Relaxed structures: Fm-3m Rb2O(110) on Pm-3m Ca3SnO(110)

3 cells of Rb2O(110) on 3 of Ca3SnO(110), with [1-1-2] along [1-11]; the film is strained by +1.4% and +1.4% in the plane and −1.2% along its normal. The learned potential PET-MAD placed the film on the substrate, for up to three pairs of terminations. DFT then relaxed up to 6 Å on each side of the interface, with the rest of the substrate held and the rest of the film rigid, and the same atoms of each slab alone.

The interface (63 Ca, 45 O, 48 Rb and 21 Sn atoms), relaxed in r2SCAN+rVV10:
177
Lattice="4.8088 6.8006 0 -9.6175 6.8006 0 0 0 56" pbc="T T F"
Ca -7.22 5.445 7.086
Ca -2.411 5.445 7.086
Ca 2.397 5.445 7.086
Ca -0.003 3.309 8.396
O -2.411 3.603 8.44
O 2.398 3.603 8.44
Ca -4.812 10.11 8.396
Ca -0.003 10.11 8.396
O -2.411 10.403 8.44
Sn -4.813 6.731 8.492
Sn -0.004 6.731 8.492
Sn -4.813 13.532 8.492
Ca -7.214 8.42 9.928
Ca -2.405 8.42 9.928
Ca 2.404 8.42 9.928
Ca -2.405 5.021 10.271
Ca 2.404 5.021 10.271
Ca -2.405 11.822 10.271
Ca -0.001 0.031 11.833
Ca -4.81 6.832 11.833
Ca -0.001 6.832 11.833
Sn -0.003 3.364 11.85
O -7.216 6.799 11.863
O -2.407 6.799 11.863
O 2.401 6.799 11.863
Sn -4.811 10.164 11.85
Sn -0.003 10.164 11.85
Ca -2.404 1.7 13.522
Ca -7.213 5.1 13.522
Ca -2.404 5.101 13.522
Ca 2.404 5.1 13.522
Ca -7.213 8.501 13.522
Ca -2.404 8.501 13.522
Sn 0 0 15.222
Ca -4.809 3.4 15.222
O -2.404 3.4 15.222
Ca 0 3.4 15.222
O 2.404 3.4 15.222
Sn -4.809 6.801 15.222
Sn 0 6.801 15.222
Ca -4.809 10.201 15.222
O -2.404 10.201 15.222
Ca -2.404 1.7 16.922
Ca -7.213 5.1 16.922
Ca -2.404 5.101 16.922
Ca 2.404 5.1 16.922
Ca -7.213 8.501 16.922
Ca -2.404 8.501 16.922
Ca 0 0 18.622
Sn -4.809 3.4 18.622
Sn 0 3.4 18.622
O -7.213 6.801 18.622
Ca -4.809 6.801 18.622
O -2.404 6.801 18.622
Ca 0 6.801 18.622
O 2.404 6.801 18.622
Sn -4.809 10.201 18.622
Ca -2.404 1.7 20.323
Ca -7.213 5.101 20.323
Ca -2.404 5.101 20.323
Ca 2.404 5.1 20.323
Ca -7.213 8.501 20.323
Ca -2.404 8.501 20.323
Sn 0 0 22.023
Ca -4.809 3.4 22.023
O -2.404 3.4 22.023
Ca 0 3.4 22.023
O 2.404 3.4 22.023
Sn -4.809 6.801 22.023
Sn 0 6.801 22.023
Ca -4.809 10.201 22.023
O -2.404 10.201 22.023
Ca -2.404 1.7 23.723
Ca -7.213 5.1 23.723
Ca -2.404 5.101 23.723
Ca 2.404 5.1 23.723
Ca -7.213 8.501 23.723
Ca -2.404 8.501 23.723
Ca 0.009 0.052 25.378
Sn 0.004 3.434 25.414
O -7.223 6.784 25.359
Ca -4.829 6.769 25.406
O -2.411 6.773 25.447
O 2.413 6.833 25.405
Sn -4.819 10.16 25.391
Sn 0.004 10.168 25.387
Ca 0.008 6.804 25.454
Ca -2.535 11.838 26.993
Ca -2.366 1.705 27.097
Ca -2.378 5.06 27.099
Ca 2.546 5.125 27.195
Ca -7.166 8.462 27.226
Ca -2.507 8.424 27.259
Ca -0.083 10.172 28.588
Sn 0.008 0.102 28.706
Ca 0.189 3.435 28.703
O -7.159 10.235 28.656
O -2.438 10.256 28.668
Sn -4.956 6.655 28.758
O -2.43 3.446 28.927
Sn 0.03 6.807 28.953
Ca -4.874 9.998 29.1
Ca -2.739 11.854 30.198
Ca -2.62 5.494 30.333
Ca -2.261 1.602 30.373
Rb 2.76 4.881 31.063
O -4.234 10.617 31.289
Rb -2.176 8.615 31.447
Rb -5.315 7.861 32.194
O -1.703 1.952 32.435
O -2.93 5.989 32.432
Rb -9.06 7.171 32.364
Rb -0.46 4.551 32.54
Rb -4.075 3.433 32.656
Rb -3.12 11.191 34.373
O -7.215 7.402 34.578
Rb 1.615 7.667 34.55
Rb -1.622 6.886 34.692
O -0.874 9.668 34.747
Rb -6.509 10.193 34.681
O 0.814 4.941 34.849
Rb -4.839 5.729 34.77
Rb -0.108 2.265 34.865
O -1.676 1.667 37.039
Rb -4.08 3.367 37.039
Rb -0.874 4.5 37.039
Rb 2.331 5.634 37.039
O -3.279 6.201 37.039
Rb -8.889 6.767 37.039
Rb -5.683 7.901 37.039
Rb -2.477 9.034 37.039
O -4.882 10.734 37.039
Rb -0.073 2.234 39.381
O 0.728 5.067 39.381
Rb -4.882 5.634 39.381
Rb -1.676 6.767 39.381
O -7.286 7.334 39.381
Rb 1.53 7.901 39.381
O -0.875 9.601 39.381
Rb -6.485 10.168 39.381
Rb -3.279 11.301 39.381
O -1.676 1.667 41.723
Rb -4.08 3.367 41.723
Rb -0.874 4.5 41.723
Rb 2.331 5.634 41.723
O -3.279 6.201 41.723
Rb -8.889 6.767 41.723
Rb -5.683 7.901 41.723
Rb -2.477 9.034 41.723
O -4.882 10.734 41.723
Rb -0.073 2.234 44.065
O 0.728 5.067 44.065
Rb -4.882 5.634 44.065
Rb -1.676 6.767 44.065
O -7.286 7.334 44.065
Rb 1.53 7.901 44.065
O -0.875 9.601 44.065
Rb -6.485 10.168 44.065
Rb -3.279 11.301 44.065
Rb -4.065 3.37 46.407
Rb -0.9 4.49 46.407
Rb 2.347 5.637 46.407
Rb -8.914 6.756 46.407
Rb -5.668 7.904 46.407
Rb -2.503 9.023 46.407
O -1.686 1.661 46.595
O -3.289 6.195 46.595
O -4.892 10.729 46.595
O 0.718 5.07 48.506
O -7.296 7.337 48.506
O -0.884 9.604 48.506
Rb 0.016 2.262 48.876
Rb -4.95 5.601 48.873
Rb -1.586 6.796 48.876
Rb 1.462 7.868 48.873
Rb -6.553 10.135 48.873
Rb -3.189 11.33 48.876

The strained slab of Fm-3m Rb2O(110) alone (24 O and 48 Rb atoms), relaxed in r2SCAN+rVV10:
72
Lattice="4.8088 6.8006 0 -9.6175 6.8006 0 0 0 30.24" pbc="T T F"
Rb -4.018 3.358 6.852
Rb -0.972 4.43 6.854
Rb 2.394 5.625 6.852
Rb -8.986 6.697 6.854
Rb -5.621 7.892 6.852
Rb -2.575 8.964 6.854
O -1.696 1.629 7.18
O -3.299 6.163 7.18
O -4.902 10.697 7.18
O 0.707 5.026 9.11
O -7.308 7.293 9.11
O -0.896 9.56 9.11
Rb -0.07 2.201 9.28
Rb -4.93 5.585 9.28
Rb -1.673 6.735 9.28
Rb 1.482 7.852 9.28
Rb -6.532 10.119 9.28
Rb -3.276 11.269 9.28
O -1.699 1.627 11.606
Rb -4.103 3.327 11.606
Rb -0.898 4.461 11.606
Rb 2.308 5.594 11.606
O -3.302 6.161 11.606
Rb -8.912 6.728 11.606
Rb -5.706 7.861 11.606
Rb -2.501 8.994 11.606
O -4.905 10.694 11.606
Rb -0.096 2.194 13.948
O 0.705 5.027 13.948
Rb -4.905 5.594 13.948
Rb -1.699 6.727 13.948
O -7.309 7.294 13.948
Rb 1.507 7.861 13.948
O -0.898 9.561 13.948
Rb -6.508 10.128 13.948
Rb -3.302 11.261 13.948
O -1.699 1.627 16.29
Rb -4.103 3.327 16.29
Rb -0.898 4.461 16.29
Rb 2.308 5.594 16.29
O -3.302 6.161 16.29
Rb -8.912 6.728 16.29
Rb -5.706 7.861 16.29
Rb -2.501 8.994 16.29
O -4.905 10.694 16.29
Rb -0.096 2.194 18.632
O 0.705 5.027 18.632
Rb -4.905 5.594 18.632
Rb -1.699 6.727 18.632
O -7.309 7.294 18.632
Rb 1.507 7.861 18.632
O -0.898 9.561 18.632
Rb -6.508 10.128 18.632
Rb -3.302 11.261 18.632
Rb -4.088 3.331 20.974
Rb -0.923 4.45 20.974
Rb 2.323 5.597 20.974
Rb -8.937 6.717 20.974
Rb -5.691 7.864 20.974
Rb -2.526 8.984 20.974
O -1.709 1.621 21.162
O -3.312 6.155 21.162
O -4.915 10.689 21.162
O 0.695 5.03 23.073
O -7.319 7.297 23.073
O -0.908 9.564 23.073
Rb -0.007 2.222 23.443
Rb -4.973 5.561 23.44
Rb -1.61 6.756 23.443
Rb 1.439 7.828 23.44
Rb -6.576 10.095 23.44
Rb -3.213 11.29 23.443
